Relaxed crystal structures

Ag2Mo2O7 (P-1), relaxed in r2SCAN:
{"group": "P-1", "cell": {"a": 6.07, "b": 7.523, "c": 7.672, "alpha": 111.51, "beta": 92.5, "gamma": 113.14}, "sites": [["Ag", "2i", 0.2061, 0.2135, 0.2255], ["Ag", "2i", 0.2266, 0.7286, 0.5428], ["Mo", "2i", 0.2408, 0.7295, 0.0433], ["Mo", "2i", 0.3293, 0.3247, 0.7472], ["O", "2i", 0.075, 0.3789, 0.8928], ["O", "2i", 0.1388, 0.7502, 0.8383], ["O", "2i", 0.1669, 0.0537, 0.6667], ["O", "2i", 0.2501, 0.3902, 0.5647], ["O", "2i", 0.3571, 0.6409, 0.2682], ["O", "2i", 0.374, 0.9904, 0.2174], ["O", "2i", 0.4955, 0.3347, 0.0329]]}
